Relaxed point defects in LaCo2Ga8 (Pbam)

Each is one defect in a periodic cell, named by the atoms that it adds and removes. Nearby atoms may have rearranged, and its site needn't be the most stable one. Unless it was free, the lattice is the bulk crystal's, which may come from another functional.

One interstitial H atom (Co16Ga64HLa8), relaxed in r2SCAN with the lattice free:
89
Lattice="0 0 8.0968 12.3256 0.0092 0 0.0106 14.311 -20.2419" pbc="T T T"
Ga 2.121 14.191 -18.224
Ga 6.042 14.298 -18.224
La 1.953 11.722 -16.193
Co 5.729 12.939 -16.193
Co 10.451 12.924 -16.193
Ga 8.122 13.644 -16.191
Ga 6.767 11.75 -14.175
Ga 9.406 11.822 -14.175
Ga 12.032 12.432 -14.175
Ga 4.18 12.592 -14.175
Ga 2.114 14.198 -14.175
Ga 6.171 14.311 -14.175
Ga 11.146 10.691 -12.155
La 1.953 11.722 -12.158
Co 5.729 12.939 -12.158
Co 10.451 12.924 -12.158
Ga 8.122 13.644 -12.16
La 8.123 9.765 -12.141
Ga 4.971 10.773 -12.149
Ga 8.289 7.281 -10.127
Ga 10.354 8.881 -10.127
Ga 5.872 9.042 -10.127
Ga 3.235 9.633 -10.127
Ga 0.613 9.71 -10.127
Ga 6.772 11.77 -10.127
Ga 9.407 11.835 -10.127
Ga 12.044 12.418 -10.127
Ga 4.157 12.55 -10.127
Co 0.467 5.794 -8.107
Co 8.073 5.773 -8.092
Ga 10.395 6.544 -8.138
Ga 6.177 7.157 -8.091
Ga 1.971 7.787 -8.091
Co 4.286 8.533 -8.104
Co 11.901 8.525 -8.102
La 8.123 9.765 -8.113
Ga 11.146 10.691 -8.099
Ga 4.971 10.773 -8.104
Ga 11.784 4.598 -6.079
Ga 9.222 4.92 -6.079
Ga 6.512 5.23 -6.079
Ga 2.003 5.45 -6.079
Ga 4.078 7.043 -6.079
Ga 12.324 7.161 -6.079
Ga 8.205 7.358 -6.079
Ga 10.34 8.877 -6.079
Ga 5.863 9.06 -6.079
Ga 3.233 9.637 -6.079
Ga 0.609 9.707 -6.079
La 4.202 4.582 -4.063
Co 8.073 5.773 -4.065
Ga 6.177 7.157 -4.066
Ga 1.971 7.787 -4.066
Co 4.286 8.533 -4.053
Co 11.901 8.525 -4.055
Ga 1.191 3.615 -4.05
Ga 7.313 3.55 -3.972
Co 0.467 5.794 -4.05
Ga 10.395 6.544 -4.019
Ga 8.147 1.701 -2.03
Ga 0.278 1.889 -2.03
Ga 2.925 2.493 -2.03
Ga 5.545 2.55 -2.03
Ga 11.728 4.601 -2.03
Ga 9.107 4.689 -2.03
Ga 6.459 5.303 -2.03
Ga 1.998 5.427 -2.03
Ga 4.063 7.039 -2.03
Ga 0.027 7.154 -2.03
Ga 7.313 3.55 -0.088
Ga 4.204 0.633 -0.019
Co 1.89 1.38 -0.007
Co 6.623 1.361 0.012
La 10.329 2.607 0.021
Ga 1.191 3.615 -0.01
La 4.202 4.582 0.002
Ga 10.265 0.098 2.018
Ga 8.109 1.483 2.018
Ga 0.307 1.885 2.018
Ga 2.953 2.474 2.018
Ga 5.6 2.581 2.018
H 9.002 3.043 2.018
Ga 12.319 0.013 4.048
Co 1.89 1.38 4.043
Co 6.623 1.361 4.025
La 10.329 2.607 4.015
Ga 4.204 0.633 4.056
Ga 10.215 0.124 6.067
Ga 12.319 0.013 8.086
